Relaxed structures: I4/mcm Zr2Ni(110) on Fddd TiSi2(001)

3 cells of Zr2Ni(110) on 4 of TiSi2(001), with [1-1-3] along [110]; the film is strained by +4.8% and +4.7% in the plane and −5.0% along its normal. The learned potential PET-MAD placed the film on the substrate, for up to three pairs of terminations. DFT then relaxed up to 6 Å on each side of the interface, with the rest of the substrate held and the rest of the film rigid, and the same atoms of each slab alone.

The interface (18 Ni, 48 Si, 24 Ti and 36 Zr atoms), relaxed in r2SCAN+rVV10:
126
Lattice="9.513 0 0 4.7149 8.2623 0 0 0 38.4" pbc="T T F"
Si 2.381 1.488 7.443
Si 7.138 1.488 7.443
Si 4.732 2.642 7.445
Si 9.489 2.642 7.445
Ti 7.11 4.13 7.421
Ti 11.866 4.13 7.421
Si 4.739 5.619 7.443
Si 9.495 5.619 7.443
Si 7.09 6.773 7.445
Si 11.846 6.773 7.445
Ti 9.467 8.261 7.421
Ti 14.224 8.261 7.421
Ti 2.377 -0.001 9.524
Ti 7.134 -0.001 9.524
Ti 4.735 4.131 9.524
Ti 9.491 4.131 9.524
Si 4.777 1.376 9.552
Si 9.534 1.376 9.552
Si 2.334 2.752 9.551
Si 7.091 2.752 9.551
Si 7.135 5.507 9.552
Si 11.891 5.507 9.552
Si 4.692 6.883 9.551
Si 9.448 6.883 9.551
Si 1.158 0.661 11.657
Si 5.915 0.661 11.657
Ti 3.556 2.065 11.659
Ti 8.313 2.065 11.659
Si 5.951 3.47 11.657
Si 10.708 3.47 11.657
Si 3.515 4.792 11.657
Si 8.272 4.792 11.657
Ti 5.913 6.197 11.659
Ti 10.67 6.197 11.659
Si 8.309 7.601 11.657
Si 13.065 7.601 11.657
Si 3.541 0.664 13.764
Si 8.284 0.665 13.781
Ti 5.926 2.069 13.774
Ti 10.686 2.059 13.764
Si 3.577 3.463 13.793
Si 8.338 3.471 13.768
Si 5.872 4.798 13.788
Si 10.637 4.798 13.787
Ti 8.287 6.203 13.774
Ti 13.046 6.193 13.791
Si 5.933 7.596 13.789
Si 10.705 7.596 13.772
Ti 9.505 0.029 15.93
Si 2.403 1.352 15.877
Si 7.156 1.43 15.902
Si 9.46 2.723 15.855
Si 4.717 2.751 15.926
Ti 7.129 4.145 15.91
Ti 11.86 4.16 15.925
Si 9.52 5.554 15.901
Si 7.055 6.859 15.92
Si 11.81 6.883 15.909
Ti 9.467 8.242 15.892
Si 4.774 5.542 15.959
Si 2.186 2.598 17.915
Ti 9.373 4.099 17.914
Ti 7.108 0.066 18.022
Si 4.705 1.333 17.956
Si 7.098 2.758 18.088
Ti 4.626 4.098 18.117
Si 7.122 5.523 18.06
Si 11.951 5.683 18.131
Si 4.628 6.899 18.067
Ti 7.071 8.252 18.082
Si 9.555 6.97 18.217
Si 9.468 1.385 18.302
Ni 3.472 2.212 19.684
Ni 6.669 4.159 19.947
Ni 8.686 5.676 19.86
Zr 10.906 4.069 20.015
Ni 11.047 6.923 20.057
Ni 13.333 8.196 20.061
Ni 1.357 1.175 20.242
Zr 5.905 1.617 20.248
Zr 6.067 6.655 20.27
Zr 8.603 2.617 20.791
Zr 3.82 5.275 20.779
Zr 8.633 8.063 21.026
Zr 2.837 2.788 22.437
Zr 7.519 0.074 22.457
Zr 7.66 5.554 22.523
Zr 1.204 0.175 22.62
Zr 5.951 3.058 22.618
Zr 10.703 5.666 22.562
Zr 4.408 5.691 23.824
Zr 4.48 0.212 23.946
Zr 9.215 2.904 23.869
Ni 9.191 0.178 24.675
Ni 2.05 1.556 24.674
Ni 4.42 2.932 24.675
Ni 6.793 4.311 24.674
Ni 9.163 5.686 24.675
Ni 11.536 7.065 24.674
Zr 6.809 1.557 25.381
Zr 11.551 4.311 25.381
Zr 6.781 7.065 25.381
Zr 3.652 1.527 26.864
Zr 9.96 1.588 26.864
Zr 5.189 4.342 26.864
Zr 8.395 4.281 26.864
Zr 13.137 7.035 26.864
Zr 9.932 7.096 26.864
Zr 6.803 1.556 28.297
Zr 11.546 4.311 28.297
Zr 6.775 7.065 28.297
Ni 9.185 0.181 29.062
Ni 2.045 1.56 29.063
Ni 4.415 2.935 29.062
Ni 6.788 4.314 29.063
Ni 9.157 5.69 29.062
Ni 11.531 7.069 29.063
Zr 4.429 0.181 29.888
Zr 9.171 2.935 29.888
Zr 4.401 5.69 29.888
Zr 1.315 0.09 31.002
Zr 7.544 0.283 31.011
Zr 6.057 2.844 31.002
Zr 2.773 3.037 31.011
Zr 10.8 5.598 31.002
Zr 7.516 5.791 31.011

The strained slab of I4/mcm Zr2Ni(110) alone (18 Ni and 36 Zr atoms), relaxed in r2SCAN+rVV10:
54
Lattice="9.513 0 0 4.7149 8.2623 0 0 0 25.6" pbc="T T F"
Zr 6.672 1.498 7.247
Zr 11.415 4.252 7.247
Zr 6.644 7.006 7.247
Ni 9.058 0.122 7.812
Ni 1.914 1.499 7.812
Ni 4.288 2.876 7.812
Ni 6.657 4.253 7.812
Ni 9.03 5.63 7.812
Ni 11.399 7.007 7.812
Zr 4.3 0.123 8.524
Zr 9.042 2.877 8.524
Zr 4.272 5.631 8.524
Zr 1.152 0.086 9.912
Zr 7.451 0.159 9.913
Zr 5.894 2.84 9.912
Zr 2.681 2.913 9.913
Zr 10.637 5.594 9.912
Zr 7.424 5.667 9.913
Zr 4.302 0.123 11.454
Zr 9.045 2.877 11.454
Zr 4.274 5.631 11.454
Ni 9.056 0.121 12.104
Ni 1.916 1.5 12.102
Ni 4.286 2.876 12.104
Ni 6.659 4.254 12.102
Ni 9.029 5.63 12.104
Ni 11.401 7.008 12.102
Zr 6.674 1.5 12.809
Zr 11.417 4.254 12.809
Zr 6.647 7.008 12.809
Zr 3.518 1.471 14.293
Zr 9.825 1.532 14.292
Zr 8.261 4.225 14.293
Zr 5.055 4.286 14.292
Zr 9.798 7.04 14.292
Zr 13.003 6.979 14.293
Zr 6.669 1.5 15.726
Zr 11.411 4.254 15.726
Zr 6.641 7.008 15.726
Ni 9.051 0.125 16.491
Ni 1.911 1.504 16.491
Ni 4.28 2.879 16.491
Ni 6.654 4.258 16.491
Ni 9.023 5.633 16.491
Ni 11.396 7.012 16.491
Zr 4.295 0.125 17.317
Zr 9.037 2.879 17.317
Zr 4.267 5.633 17.317
Zr 1.18 0.034 18.431
Zr 7.409 0.227 18.44
Zr 5.923 2.788 18.431
Zr 2.639 2.981 18.44
Zr 10.665 5.542 18.431
Zr 7.381 5.735 18.44

The interface (18 Ni, 48 Si, 24 Ti and 36 Zr atoms), relaxed in r2SCAN+rVV10:
126
Lattice="9.513 0 0 4.7149 8.2623 0 0 0 38.4" pbc="T T F"
Si 2.381 1.488 7.1
Si 7.138 1.488 7.1
Si 4.732 2.642 7.102
Si 9.489 2.642 7.102
Ti 7.11 4.13 7.078
Ti 11.866 4.13 7.078
Si 4.739 5.619 7.1
Si 9.495 5.619 7.1
Si 7.09 6.773 7.102
Si 11.846 6.773 7.102
Ti 9.467 8.261 7.078
Ti 14.224 8.261 7.078
Ti 2.377 -0.001 9.181
Ti 7.134 -0.001 9.181
Si 4.777 1.376 9.209
Si 9.534 1.376 9.209
Si 2.334 2.752 9.207
Si 7.091 2.752 9.207
Ti 4.735 4.131 9.181
Ti 9.491 4.131 9.181
Si 7.135 5.507 9.209
Si 11.891 5.507 9.209
Si 4.692 6.883 9.207
Si 9.448 6.883 9.207
Si 1.158 0.661 11.313
Si 5.915 0.661 11.313
Ti 3.556 2.065 11.316
Ti 8.313 2.065 11.316
Si 5.951 3.47 11.313
Si 10.708 3.47 11.313
Si 3.515 4.792 11.313
Si 8.272 4.792 11.313
Ti 5.913 6.197 11.316
Ti 10.67 6.197 11.316
Si 8.309 7.601 11.313
Si 13.065 7.601 11.313
Si 3.534 0.669 13.435
Si 8.308 0.653 13.448
Ti 5.949 2.053 13.394
Ti 10.686 2.082 13.438
Si 3.556 3.469 13.399
Si 8.33 3.474 13.44
Si 10.628 4.797 13.443
Ti 13.042 6.187 13.425
Si 5.869 4.811 13.463
Ti 8.282 6.195 13.457
Si 5.939 7.606 13.456
Si 10.694 7.604 13.454
Si 4.744 2.768 15.398
Si 7.159 1.373 15.53
Si 2.375 1.451 15.526
Si 11.808 6.796 15.548
Ti 4.776 0.057 15.618
Si 9.47 2.779 15.622
Ti 7.097 4.128 15.573
Ti 11.869 4.141 15.561
Si 4.738 5.487 15.613
Si 9.493 5.526 15.641
Si 7.044 6.901 15.587
Ti 4.708 8.217 15.636
Ti 2.634 0.25 17.603
Si 7.032 2.628 17.623
Ti 4.484 3.75 17.601
Ti 12.067 8.121 17.579
Si 9.449 1.503 17.701
Si 6.964 5.578 17.668
Si 9.396 6.838 17.703
Si 2.028 2.857 17.822
Si 11.739 5.478 17.775
Ti 9.302 4.168 17.928
Si 5.055 7.431 18.438
Si 5.17 1.025 18.476
Zr 7.686 1.459 19.937
Zr 6.157 4.072 19.921
Zr 7.508 6.899 19.935
Zr 10.761 6.862 19.994
Zr 1.297 1.377 20.055
Zr 2.791 4.199 20.125
Zr 4.464 1.396 21.132
Zr 4.398 6.915 21.167
Zr 9.212 4.186 21.255
Ni 6.861 0.052 22.081
Ni 9.237 1.436 22.107
Ni 2.128 2.74 22.126
Ni 4.517 4.16 22.056
Ni 6.853 5.497 22.055
Ni 9.182 6.919 22.073
Zr 6.866 2.753 22.719
Zr 11.58 5.556 22.797
Zr 6.833 8.232 22.771
Zr 5.289 0.063 24.221
Zr 3.744 2.752 24.221
Zr 10.03 2.837 24.236
Zr 8.468 5.494 24.234
Zr 5.247 5.589 24.19
Zr 13.231 8.245 24.206
Zr 2.15 0.038 25.661
Zr 6.893 2.792 25.661
Zr 11.635 5.546 25.661
Ni 6.904 0.035 26.368
Ni 9.277 1.414 26.366
Ni 2.134 2.789 26.368
Ni 4.506 4.168 26.366
Ni 6.876 5.543 26.368
Ni 9.249 6.922 26.366
Zr 4.521 1.415 27.072
Zr 9.264 4.169 27.072
Zr 4.493 6.923 27.072
Zr 1.363 1.383 28.575
Zr 7.673 1.441 28.577
Zr 6.106 4.137 28.575
Zr 2.902 4.195 28.577
Zr 7.645 6.949 28.577
Zr 10.848 6.891 28.575
Zr 4.515 1.416 29.985
Zr 9.258 4.171 29.985
Zr 4.487 6.925 29.985
Ni 6.897 0.037 30.705
Ni 9.277 1.412 30.704
Ni 2.126 2.792 30.705
Ni 4.506 4.166 30.704
Ni 6.869 5.546 30.705
Ni 9.249 6.92 30.704
Zr 2.148 0.035 31.315
Zr 6.89 2.789 31.315
Zr 11.633 5.543 31.315

The strained slab of I4/mcm Zr2Ni(110) alone (18 Ni and 36 Zr atoms), relaxed in r2SCAN+rVV10:
54
Lattice="9.513 0 0 4.7149 8.2623 0 0 0 25.6" pbc="T T F"
Zr 1.342 1.313 7.257
Zr 7.558 1.53 7.257
Zr 6.086 4.067 7.258
Zr 2.789 4.283 7.257
Zr 10.827 6.822 7.257
Zr 7.531 7.037 7.257
Zr 4.45 1.422 8.353
Zr 9.194 4.175 8.353
Zr 4.423 6.93 8.353
Ni 6.837 0.044 9.143
Ni 9.207 1.421 9.143
Ni 2.067 2.798 9.142
Ni 4.437 4.175 9.143
Ni 6.809 5.552 9.143
Ni 9.179 6.929 9.143
Zr 2.08 0.043 9.944
Zr 6.823 2.797 9.945
Zr 11.565 5.551 9.944
Zr 8.443 0.009 11.322
Zr 5.233 0.076 11.322
Zr 3.672 2.763 11.322
Zr 9.976 2.83 11.322
Zr 8.415 5.517 11.322
Zr 5.205 5.584 11.323
Zr 2.083 0.042 12.787
Zr 6.826 2.796 12.787
Zr 11.568 5.55 12.787
Ni 6.837 0.039 13.494
Ni 9.209 1.418 13.492
Ni 2.067 2.793 13.494
Ni 4.439 4.172 13.492
Ni 6.809 5.548 13.494
Ni 9.182 6.926 13.492
Zr 4.454 1.419 14.197
Zr 9.196 4.173 14.197
Zr 4.426 6.927 14.197
Zr 1.296 1.387 15.701
Zr 7.605 1.445 15.703
Zr 6.038 4.141 15.701
Zr 2.835 4.199 15.703
Zr 10.781 6.895 15.701
Zr 7.578 6.953 15.703
Zr 4.448 1.421 17.111
Zr 9.19 4.175 17.111
Zr 4.42 6.929 17.111
Ni 6.829 0.042 17.831
Ni 9.209 1.416 17.83
Ni 2.059 2.796 17.831
Ni 4.439 4.17 17.83
Ni 6.801 5.55 17.831
Ni 9.182 6.924 17.83
Zr 2.08 0.039 18.441
Zr 6.823 2.793 18.441
Zr 11.566 5.548 18.441
